Relaxed structures from a DFT study of these cases:
- an O vacancy with added 2 H near the interface of amorphous HfO2 on amorphous InGa3Zn2O8
- an O vacancy near the interface of amorphous HfO2 on amorphous InGa3Zn2O8

They can include metastable forms and reference structures, such as a clean host or a free molecule. Learned potentials proposed many of the starting structures, and made any amorphous part.

A periodic cell (Ga30H2Hf40In10O159Zn20, charge +4), relaxed in r2SCAN:
261
Lattice="11 0 0 0 11 0 0 0 25.96" pbc="T T T"
O 0.67 1.312 0.315
Ga 0.931 4.823 0.254
Ga 1.892 9.329 0.532
O 4.363 10.981 0.649
O 4.588 5.73 0.721
O 0.675 7.979 0.807
O 3.541 8.457 0.906
Zn 4.825 1.885 0.961
In 9.719 2.481 1.036
O 10.343 5.803 0.973
O 7.751 9.947 1.35
O 1.91 5.525 1.723
O 7.26 5.878 1.69
Zn 7.338 0.844 1.757
Zn 7.154 7.967 1.771
In 9.849 9.835 1.816
O 1.085 10.352 1.893
Ga 1.441 1.319 2.046
Zn 5.798 4.571 2.01
O 3.2 2.036 2.119
Ga 4.601 9.775 2.087
O 6.253 2.622 2.16
O 0.665 3.095 2.307
Ga 0.573 6.79 2.31
O 9.134 7.787 2.299
O 9.409 0.88 2.405
In 3.55 6.795 2.416
Ga 8.949 5.596 2.53
O 8.929 3.714 2.575
Zn 2.705 3.844 2.659
O 5.348 8.085 2.84
O 5.841 0.061 2.987
O 1.766 7.875 3.219
O 4.338 4.873 3.318
O 3.425 10.208 3.447
Zn 4.155 1.062 3.631
O 10.617 5.815 3.582
Zn 7.54 2.911 3.651
Ga 1.599 9.723 3.668
Ga 0.239 4.096 3.832
O 1.204 0.795 3.968
O 10.322 9.677 4.011
O 8.159 6.073 4.28
In 10.089 0.831 4.411
In 9.06 7.974 4.43
Ga 6.747 10.66 4.516
O 1.949 4.371 4.59
O 3.688 6.95 4.74
Ga 5.557 7.824 4.703
O 7.136 8.907 4.765
O 7.998 1.05 4.851
O 10.35 2.939 4.956
Ga 3.611 5.078 5.032
O 3.746 2.157 5.113
O 6.721 3.57 5.253
O 1.738 9.451 5.548
Ga 7.339 5.235 5.663
In 1.964 1.399 5.829
O 5.964 6.433 5.857
Ga 2.847 8.085 5.913
O 5.825 0.348 5.976
Zn 5.051 2.971 6.189
O 4.614 8.775 6.332
O 10.829 0.372 6.447
O 9.788 7.908 6.373
Zn 0.022 9.367 6.416
Ga 7.373 1.367 6.629
Ga 10.457 3.374 6.719
O 3.832 4.583 6.853
O 10.947 5.1 7.015
Ga 4.714 10.46 7.122
O 1.144 2.729 7.235
O 3.05 0.27 7.31
Zn 1.845 5.154 7.279
O 8.223 5.25 7.325
O 9.014 2.412 7.422
Ga 9.69 6.398 7.354
O 2.155 7.19 7.351
Zn 5.677 7.401 7.458
O 8.152 10.857 7.577
O 6.256 2.446 7.652
Ga 9.787 0.692 7.92
O 0.457 9.632 8.45
O 7.066 8.001 8.622
Ga 2.129 10.408 8.639
In 7.701 3.61 8.808
Ga 4.323 4.652 8.841
O 5.593 10.613 8.774
Zn 1.889 2.481 8.919
O 4.614 6.677 8.933
Ga 7.311 9.788 8.853
O 10.137 6.921 9.098
Ga 2.901 7.332 9.056
Zn 5.354 1.568 9.233
O 3.825 2.842 9.222
O 2.486 5.31 9.244
O 3.414 9.219 9.212
O 6.085 4.725 9.566
O 9.886 0.925 9.683
Ga 0.112 8.345 9.685
O 1.889 0.652 9.969
O 7.195 1.969 10.172
O 9.213 4.065 10.193
In 6.382 6.779 10.241
O 1.629 7.596 10.408
Ga 9.627 5.79 10.491
O 8.091 9.929 10.543
O 1.159 3.141 10.634
Ga 4.303 10.027 10.704
Zn 0.248 0.191 10.839
Ga 8.395 0.722 10.932
Ga 1.831 4.93 10.948
O 4.618 0.857 11.112
O 8.349 6.908 11.162
H 6.634 9.496 11.188
O 5.765 9.01 11.291
In 2.95 2.101 11.4
O 10.78 9.167 11.416
O 0.134 5.471 11.528
O 3.376 4.19 11.671
Zn 6.139 2.239 11.786
In 10.357 3.216 11.832
O 3.089 9.477 12.031
O 10 1.097 12.132
O 5.444 6.491 12.057
Ga 9.135 8.284 12.094
Ga 1.676 8.248 12.236
O 7.291 0.841 12.552
Ga 4.706 4.966 12.623
O 2.103 6.538 12.863
O 2.073 1.136 13.021
O 5.733 3.5 13.111
Zn 5.829 8.068 13.115
O 7.748 8.703 13.263
O 0.963 3.632 13.363
O 9.431 4.35 13.404
O 10.227 7.399 13.357
Zn 10.095 0.015 13.633
Hf 0.231 5.554 13.705
Zn 2.841 10.435 13.665
H 7.973 9.387 13.934
O 1.766 8.713 14.204
O 4.149 5.276 14.412
Hf 6.869 0.832 14.453
Hf 1.299 2.12 14.608
Hf 3.05 7.043 14.72
O 4.906 7.968 14.782
O 8.596 10.676 14.821
O 0.291 0.128 15.145
O 5.146 1.796 15.1
Zn 9.385 7.462 15.058
O 10.377 2.461 15.244
Hf 5.283 3.843 15.233
O 1.579 5.732 15.239
O 5.882 10.37 15.345
Hf 8.823 4.039 15.374
O 7.904 2.138 15.512
O 6.971 4.894 15.452
O 10.114 5.647 15.541
O 2.851 10.82 15.523
O 2.566 2.857 15.869
Hf 9.539 0.923 16.204
O 7.939 7.819 16.174
Hf 1.263 9.555 16.292
Hf 6.099 8.628 16.439
Hf 4.472 0.466 16.555
O 2.507 7.766 16.595
O 10.767 7.985 16.62
Hf 0.692 6.08 17.039
O 0.293 3.934 17.166
O 5.26 3.911 17.209
O 8.54 4.319 17.431
O 5.393 7.059 17.505
O 10.201 10.355 17.472
O 4.703 9.648 17.587
O 6.049 1.077 17.751
Hf 2.044 3.177 17.794
Hf 6.84 5.515 17.786
Hf 9.04 8.488 17.893
O 3.566 1.712 18.046
O 9.388 1.79 17.976
O 2.34 5.185 18.016
O 7.366 9.62 17.98
O 2.134 10.066 17.953
Hf 3.559 8.063 18.448
O 1.023 1.572 18.575
O 8.172 6.807 18.693
Hf 10.024 3.628 18.765
Hf 5.393 2.753 18.914
O 10.743 5.762 18.859
O 1.626 7.616 19.097
Hf 10.29 0.431 19.265
Hf 6.646 0.021 19.434
O 6.162 4.716 19.444
Hf 2.77 0.359 19.496
O 10.102 8.41 19.599
O 3.846 6.51 19.759
O 7.083 2.089 19.883
O 1.006 3.798 19.979
Hf 1.801 5.723 19.984
O 4.787 0.917 20.105
O 8.845 4.49 20.116
O 3.498 9.431 20.062
O 8.566 10.783 20.173
O 0.883 10.711 20.308
O 4.211 3.428 20.421
Hf 9.45 6.426 20.431
O 9.989 2.122 20.457
Hf 0.876 8.728 20.687
O 6.291 9.765 21.042
O 2.448 1.603 21.134
Hf 4.768 5.305 21.206
O 0.39 6.707 21.32
Hf 7.735 3.295 21.379
O 8.14 7.66 21.354
Hf 0.664 2.369 21.516
O 2.676 5.538 21.781
Hf 4.47 9.011 21.888
Hf 8.236 9.6 21.904
O 6.659 4.881 21.995
O 5.378 7.157 22.044
O 10.361 9.418 22.031
Hf 4.296 1.999 22.052
O 2.359 8.373 22.112
O 9.125 5.543 22.367
O 6.302 2.145 22.513
O 4.252 10.94 22.52
O 4.302 3.974 22.907
Hf 7.304 6.639 22.947
O 8.761 2.807 23.03
O 0.542 3.555 23.07
Hf 1.704 6.719 23.143
O 0.511 0.969 23.185
O 8.793 10.761 23.547
O 7.36 8.66 23.553
Hf 10.798 10.176 23.831
Hf 9.692 4.423 23.947
O 3.246 1.718 24.028
O 0.419 8.192 24.005
O 4.35 8.907 24.016
Hf 7.167 2.17 24.432
O 3.199 6.35 24.41
O 0.387 5.779 24.547
O 5.896 5.941 24.479
O 6.128 0.285 24.648
Hf 1.331 2.208 24.64
Hf 3.986 10.847 24.557
O 8.642 6.404 24.663
Hf 4.208 4.47 24.806
O 1.961 10.271 24.926
O 8.145 3.839 25.212
Hf 7.58 9.981 25.189
O 5.496 2.996 25.406
Hf 10.273 7.347 25.434
Hf 4.742 7.448 25.356
O 10.763 3.482 25.507
O 2.397 3.828 25.494
O 9.706 9.401 25.558
Zn 7.291 5.448 25.807
O 8.236 1.199 25.895
O 6.384 8.382 25.951

A periodic cell (Ga30H2Hf40In10O159Zn20, charge +3, net moment 1 μB), relaxed in r2SCAN:
261
Lattice="11 0 0 0 11 0 0 0 25.96" pbc="T T T"
Ga 0.909 4.793 0.234
O 0.659 1.274 0.283
Ga 1.868 9.297 0.52
O 4.331 10.974 0.635
O 4.555 5.705 0.715
O 0.667 7.932 0.771
O 3.527 8.445 0.894
Zn 4.794 1.874 0.973
In 9.674 2.487 1.027
O 10.314 5.772 0.951
O 7.704 9.939 1.334
Zn 7.301 0.841 1.739
O 1.88 5.492 1.699
O 7.209 5.857 1.676
Zn 7.108 7.952 1.768
In 9.805 9.83 1.787
O 1.054 10.328 1.865
Ga 1.397 1.296 2.032
Zn 5.745 4.571 2.048
O 3.159 2.023 2.125
O 6.225 2.625 2.149
Ga 4.554 9.776 2.088
O 0.585 3.056 2.266
Ga 0.539 6.751 2.286
O 9.088 7.758 2.258
O 9.347 0.881 2.387
In 3.51 6.785 2.422
Ga 8.898 5.607 2.526
O 8.896 3.72 2.584
Zn 2.66 3.83 2.65
O 5.296 8.076 2.852
O 5.783 0.072 2.971
O 1.733 7.849 3.171
O 4.274 4.897 3.343
O 3.367 10.199 3.439
O 10.574 5.797 3.565
Ga 1.534 9.689 3.649
Zn 4.072 1.054 3.663
Zn 7.502 2.909 3.661
Ga 0.148 4.053 3.798
O 10.289 9.66 3.924
O 1.148 0.782 3.951
O 8.1 6.102 4.258
In 10.033 0.806 4.398
In 9.027 7.99 4.405
O 1.883 4.285 4.507
Ga 6.718 10.681 4.486
Ga 5.507 7.847 4.72
O 7.102 8.928 4.737
O 3.593 6.953 4.801
O 7.958 1.062 4.869
O 10.275 2.926 4.962
Ga 3.46 5.089 5.046
O 3.68 2.088 5.202
O 6.606 3.632 5.194
O 1.662 9.414 5.511
Ga 7.272 5.266 5.639
O 5.808 0.37 5.947
In 1.851 1.355 5.853
O 5.933 6.489 5.896
Ga 2.796 8.107 5.988
Zn 4.99 3.026 6.174
O 9.78 7.887 6.332
O 4.565 8.811 6.313
O 10.681 0.291 6.408
Zn 0.021 9.33 6.503
Ga 7.357 1.33 6.679
Ga 10.399 3.36 6.73
O 3.667 4.692 6.895
O 10.96 5.083 7.013
Ga 4.585 10.543 6.995
O 2.899 0.181 7.308
O 0.964 2.554 7.303
O 8.231 5.201 7.257
Ga 9.673 6.378 7.312
O 8.98 2.345 7.453
Zn 1.779 5.388 7.46
O 2.1 7.377 7.523
Zn 5.528 7.421 7.493
O 6.228 2.483 7.62
O 8.068 10.861 7.762
Ga 9.788 0.629 7.977
O 0.393 9.726 8.489
O 7.018 8.003 8.593
O 5.395 10.711 8.66
In 7.69 3.636 8.777
Ga 2.091 10.444 8.79
Ga 4.221 4.79 8.879
Ga 7.037 9.794 8.867
Zn 1.788 2.62 8.951
O 4.508 6.783 9.021
O 10.104 6.912 9.04
Zn 5.246 1.703 9.133
O 3.729 2.99 9.164
Ga 2.74 7.477 9.315
O 2.381 5.54 9.447
O 6.037 4.747 9.499
O 3.337 9.292 9.538
Ga 10.734 8.531 9.728
O 9.92 0.782 9.77
O 1.906 0.817 9.981
O 9.321 4.003 10.062
O 7.267 2.016 10.175
In 6.392 6.723 10.193
Ga 9.672 5.742 10.39
O 1.276 7.912 10.594
O 1.233 3.29 10.711
O 6.443 9.584 10.72
Ga 4.567 10.179 10.692
O 9.432 9.219 10.84
Zn 0.368 0.289 11.016
Ga 8.56 0.982 11.021
O 4.688 1.052 10.986
Ga 1.896 5.081 11.203
O 8.249 6.557 11.223
In 2.999 2.231 11.375
H 6.819 10.129 11.45
O 0.061 5.484 11.588
O 3.534 4.278 11.658
Zn 6.147 2.217 11.761
In 10.396 3.295 11.824
O 5.396 6.667 12.014
Ga 8.869 8.032 12.109
O 9.977 1.289 12.271
O 7.251 0.59 12.385
O 4.201 9.54 12.382
O 0.706 9.99 12.393
Ga 1.145 8.177 12.501
Ga 4.898 5.027 12.595
O 2.038 6.467 12.814
O 2.326 1.227 13.053
O 5.922 3.546 13.075
Zn 5.507 8.29 13.113
O 7.519 8.582 13.245
O 10.333 7.546 13.271
O 1.029 3.645 13.383
O 9.454 4.369 13.46
Zn 2.884 10.389 13.485
Zn 10.33 10.681 13.515
Hf 0.234 5.463 13.761
H 7.863 9.224 13.899
O 1.929 8.592 14.253
Hf 6.976 0.718 14.358
O 4.229 5.202 14.37
Hf 1.368 2.073 14.592
Hf 3.112 6.939 14.731
O 8.739 10.629 14.666
O 4.923 7.859 14.914
O 5.256 1.723 15.018
Zn 9.558 7.535 15.087
O 0.406 0.142 15.217
Hf 5.362 3.769 15.2
O 10.454 2.486 15.255
O 1.619 5.667 15.262
O 7.969 2.074 15.402
Hf 8.879 3.997 15.408
O 6.026 10.312 15.351
O 2.969 10.73 15.441
O 7.017 4.849 15.496
O 10.137 5.681 15.554
O 2.629 2.815 15.852
Hf 9.624 0.881 16.107
O 8.036 7.871 16.125
Hf 1.421 9.527 16.221
Hf 6.147 8.551 16.45
Hf 4.551 0.414 16.493
O 2.577 7.654 16.623
O 10.868 8.002 16.599
Hf 0.779 6.095 17.073
O 5.286 3.838 17.186
O 0.355 3.936 17.167
O 8.589 4.274 17.443
O 4.731 9.595 17.548
O 10.111 10.327 17.467
O 5.466 7 17.564
O 6.089 1.022 17.741
Hf 2.095 3.144 17.765
Hf 6.874 5.442 17.798
O 9.47 1.782 17.897
Hf 9.064 8.472 17.888
O 2.178 10.021 17.926
O 3.605 1.645 17.998
O 2.403 5.14 18.042
O 7.358 9.524 18.04
Hf 3.612 8.009 18.453
O 1.07 1.552 18.563
O 8.209 6.753 18.663
Hf 10.08 3.596 18.755
Hf 5.406 2.69 18.901
O 10.782 5.732 18.855
O 1.658 7.565 19.081
Hf 10.294 0.413 19.212
Hf 6.663 10.967 19.43
Hf 2.79 0.326 19.461
O 6.203 4.626 19.452
O 10.128 8.357 19.591
O 3.876 6.467 19.778
O 7.103 2.034 19.867
O 1.019 3.768 19.995
Hf 1.823 5.678 19.997
O 3.521 9.392 20.049
O 4.796 0.879 20.09
O 8.885 4.449 20.113
O 0.891 10.668 20.249
O 8.589 10.746 20.157
O 10.001 2.086 20.425
O 4.211 3.391 20.403
Hf 9.467 6.394 20.418
Hf 0.891 8.699 20.664
O 2.451 1.554 21.114
O 6.303 9.737 21.053
Hf 4.774 5.258 21.221
Hf 7.73 3.269 21.343
O 0.406 6.674 21.313
O 8.147 7.629 21.335
Hf 0.666 2.322 21.499
O 2.687 5.508 21.796
Hf 4.476 8.977 21.885
Hf 8.256 9.569 21.889
Hf 4.289 1.959 22.04
O 6.666 4.849 21.997
O 5.385 7.123 22.041
O 10.38 9.396 22.013
O 2.361 8.348 22.104
O 9.133 5.531 22.358
O 6.294 2.112 22.486
O 4.247 10.905 22.508
O 4.3 3.934 22.902
Hf 7.308 6.616 22.938
O 8.744 2.785 23.004
O 0.526 3.518 23.049
Hf 1.692 6.697 23.139
O 0.511 0.932 23.164
O 7.375 8.629 23.542
O 8.797 10.731 23.532
Hf 10.8 10.145 23.822
Hf 9.68 4.39 23.928
O 3.23 1.68 24.009
O 0.393 8.157 23.989
O 4.347 8.875 24.008
Hf 7.143 2.143 24.411
O 3.186 6.326 24.404
O 0.369 5.748 24.53
O 5.881 5.909 24.472
Hf 3.967 10.815 24.547
O 6.11 0.254 24.625
Hf 1.316 2.181 24.623
O 8.62 6.356 24.655
Hf 4.196 4.445 24.802
O 1.944 10.223 24.902
O 8.136 3.797 25.207
Hf 7.565 9.96 25.174
O 5.476 2.963 25.39
Hf 10.245 7.316 25.423
Hf 4.728 7.417 25.359
O 10.746 3.449 25.486
O 2.382 3.798 25.474
O 9.688 9.375 25.55
Zn 7.269 5.4 25.804
O 8.212 1.169 25.868
O 6.376 8.352 25.93

A periodic cell (Ga30H2Hf40In10O159Zn20, charge +3, net moment 1 μB), relaxed in r2SCAN:
261
Lattice="11 0 0 0 11 0 0 0 25.96" pbc="T T T"
Ga 0.911 4.804 0.234
O 0.636 1.286 0.306
Ga 1.863 9.302 0.524
O 4.347 10.976 0.647
O 4.554 5.713 0.731
O 0.664 7.938 0.777
O 3.522 8.446 0.906
Zn 4.793 1.884 0.961
In 9.683 2.473 1.027
O 10.309 5.783 0.962
O 7.696 9.943 1.338
Zn 7.286 0.839 1.736
O 1.878 5.5 1.707
O 7.217 5.862 1.677
Zn 7.114 7.95 1.764
In 9.801 9.844 1.789
O 1.045 10.332 1.872
Ga 1.397 1.308 2.041
O 3.16 2.036 2.119
Zn 5.744 4.58 2.059
Ga 4.566 9.769 2.086
O 6.218 2.624 2.152
O 0.595 3.061 2.294
Ga 0.534 6.758 2.289
O 9.101 7.784 2.261
O 9.34 0.884 2.408
In 3.505 6.79 2.433
Ga 8.91 5.601 2.515
O 8.904 3.718 2.567
Zn 2.67 3.843 2.67
O 5.302 8.077 2.859
O 5.787 0.073 3.005
O 1.72 7.851 3.192
O 4.283 4.917 3.37
O 3.367 10.187 3.429
Zn 4.053 1.039 3.63
Zn 7.533 2.899 3.634
O 10.573 5.798 3.572
Ga 1.533 9.69 3.649
Ga 0.176 4.066 3.821
O 1.165 0.784 3.958
O 10.299 9.676 3.953
O 8.101 6.124 4.236
In 10.057 0.827 4.41
In 9.032 8 4.401
O 1.905 4.322 4.517
Ga 6.723 10.686 4.518
Ga 5.507 7.847 4.724
O 3.595 6.985 4.821
O 7.105 8.929 4.753
O 7.988 1.051 4.898
O 10.281 2.944 4.975
O 6.603 3.667 5.11
Ga 3.482 5.109 5.085
O 3.668 2.053 5.188
O 1.696 9.471 5.529
Ga 7.277 5.276 5.606
In 1.884 1.234 5.892
O 5.93 6.48 5.891
O 5.861 0.357 6.02
Zn 5.127 2.811 6.04
Ga 2.82 8.147 6.018
O 9.837 7.874 6.307
O 4.595 8.817 6.339
O 10.75 0.322 6.429
Zn 0.018 9.354 6.479
Ga 7.494 1.254 6.742
Ga 10.47 3.333 6.746
O 3.61 4.78 6.931
O 10.988 5.066 7.049
Ga 4.684 10.503 7.11
O 8.264 5.201 7.2
O 1.024 2.508 7.311
Ga 9.701 6.376 7.3
O 2.983 0.152 7.369
O 9.071 2.325 7.504
O 6.313 2.462 7.55
Zn 1.784 5.45 7.49
O 2.07 7.457 7.55
Zn 5.616 7.45 7.492
O 8.247 10.817 7.763
Ga 9.948 0.625 8.095
O 7.13 7.998 8.543
O 0.334 9.851 8.526
In 7.705 3.678 8.711
O 5.534 10.674 8.747
Ga 4.253 4.819 8.832
Ga 2.1 10.453 8.829
Zn 1.878 2.659 8.937
O 4.532 6.838 8.995
O 10.138 6.924 9.018
Ga 7.234 9.764 9.005
Zn 5.332 1.714 9.136
O 3.815 2.996 9.152
Ga 2.767 7.488 9.326
O 6.073 4.823 9.405
O 2.429 5.553 9.468
O 3.353 9.31 9.548
Ga 10.741 8.557 9.73
O 9.94 0.963 9.937
O 1.933 0.835 9.988
O 9.311 4.03 10.018
O 7.176 2.091 10.071
In 6.396 6.792 10.185
Ga 9.68 5.761 10.367
Ga 8.232 0.634 10.619
O 1.29 7.929 10.554
O 1.26 3.281 10.678
O 9.302 9.149 10.711
O 6.3 9.206 10.748
Ga 4.602 10.161 10.707
O 4.769 1.023 11.011
Zn 0.459 0.421 11.159
Ga 1.897 5.039 11.216
O 8.246 6.534 11.22
In 3.066 2.208 11.36
O 3.552 4.247 11.648
O 0.054 5.472 11.554
H 6.78 9.458 11.558
In 10.337 3.235 11.728
Zn 6.249 2.282 11.753
O 5.396 6.636 12.004
Ga 8.894 8.005 12.094
O 0.483 9.858 12.284
O 7.47 0.77 12.363
O 4.217 9.501 12.389
Ga 1.167 8.164 12.482
Ga 4.884 5.018 12.595
O 10.635 1.42 12.662
O 2.042 6.458 12.782
O 2.457 1.124 13.009
O 5.967 3.581 13.059
Zn 5.474 8.212 13.136
O 7.498 8.672 13.135
O 1.107 3.717 13.297
O 10.302 7.507 13.263
O 9.475 4.308 13.45
Zn 10.283 10.642 13.515
Zn 3.048 10.364 13.582
Hf 0.212 5.441 13.724
H 7.843 9.234 13.861
O 1.93 8.587 14.216
Hf 6.998 0.739 14.312
Hf 1.199 2.006 14.317
O 4.238 5.194 14.375
Hf 3.093 6.923 14.731
O 8.714 10.618 14.671
O 4.907 7.856 14.931
O 5.261 1.742 14.976
Zn 9.547 7.527 15.086
O 0.385 0.082 15.217
Hf 5.435 3.79 15.171
O 10.436 2.479 15.305
O 1.595 5.668 15.251
O 6.023 10.334 15.323
O 7.948 2.069 15.405
Hf 8.923 3.985 15.445
O 7.059 4.879 15.493
O 10.121 5.685 15.536
O 3.02 10.608 15.496
O 2.442 2.639 15.712
Hf 9.614 0.864 16.117
O 8.018 7.908 16.097
Hf 1.407 9.516 16.223
Hf 4.563 0.457 16.462
Hf 6.135 8.591 16.46
O 2.571 7.641 16.62
O 10.85 7.993 16.598
O 5.268 3.836 17.147
Hf 0.756 6.083 17.069
O 0.263 3.962 17.157
O 8.553 4.266 17.466
O 10.087 10.325 17.482
Hf 2.027 3.083 17.567
O 5.457 7.028 17.562
O 4.731 9.636 17.582
O 6.074 1.043 17.732
Hf 6.863 5.46 17.79
O 9.448 1.777 17.906
Hf 9.056 8.472 17.88
O 2.122 10.008 17.95
O 3.578 1.666 17.961
O 2.361 5.051 18.023
O 7.352 9.536 18.035
Hf 3.6 8.024 18.448
O 1.042 1.585 18.569
O 8.198 6.761 18.653
Hf 10.058 3.596 18.784
Hf 5.366 2.709 18.885
O 10.758 5.741 18.856
O 1.646 7.534 19.059
Hf 10.251 0.411 19.226
Hf 2.748 0.356 19.442
O 6.159 4.643 19.429
Hf 6.619 10.969 19.416
O 10.124 8.369 19.584
O 3.861 6.46 19.749
O 7.055 2.038 19.864
Hf 1.806 5.647 19.978
O 4.75 0.88 20.07
O 0.892 3.808 20.099
O 8.847 4.463 20.124
O 3.449 9.394 20.062
O 8.544 10.748 20.157
O 0.859 10.692 20.26
O 9.943 2.074 20.446
O 4.207 3.391 20.42
Hf 9.466 6.4 20.422
Hf 0.909 8.705 20.631
O 6.268 9.735 21.043
O 2.422 1.571 21.119
Hf 4.765 5.269 21.204
Hf 7.712 3.252 21.339
O 0.405 6.691 21.303
O 8.123 7.628 21.325
Hf 0.626 2.317 21.509
O 2.68 5.518 21.781
Hf 4.449 8.985 21.885
Hf 8.233 9.565 21.877
Hf 4.265 1.968 22.037
O 6.66 4.852 21.984
O 5.365 7.128 22.039
O 10.364 9.393 21.999
O 2.343 8.358 22.119
O 9.138 5.551 22.37
O 6.276 2.113 22.495
O 4.232 10.912 22.513
O 4.286 3.941 22.903
Hf 7.296 6.615 22.934
O 8.733 2.788 23.005
O 0.512 3.503 23.079
Hf 1.679 6.7 23.126
O 0.495 0.926 23.189
O 7.356 8.629 23.538
O 8.778 10.726 23.526
Hf 10.776 10.139 23.805
Hf 9.674 4.391 23.929
O 3.22 1.688 24.02
O 0.384 8.161 23.993
O 4.338 8.881 24.013
Hf 7.138 2.148 24.41
O 3.173 6.328 24.406
O 0.363 5.754 24.536
O 5.868 5.912 24.473
O 6.107 0.258 24.631
Hf 1.304 2.18 24.633
Hf 3.964 10.823 24.55
O 8.608 6.371 24.663
Hf 4.185 4.448 24.796
O 1.948 10.239 24.919
O 8.125 3.806 25.2
Hf 7.554 9.956 25.17
O 5.471 2.971 25.391
Hf 10.239 7.322 25.424
Hf 4.715 7.418 25.357
O 10.739 3.463 25.503
O 2.376 3.8 25.484
O 9.676 9.379 25.552
Zn 7.258 5.405 25.801
O 8.208 1.176 25.877
O 6.363 8.354 25.937
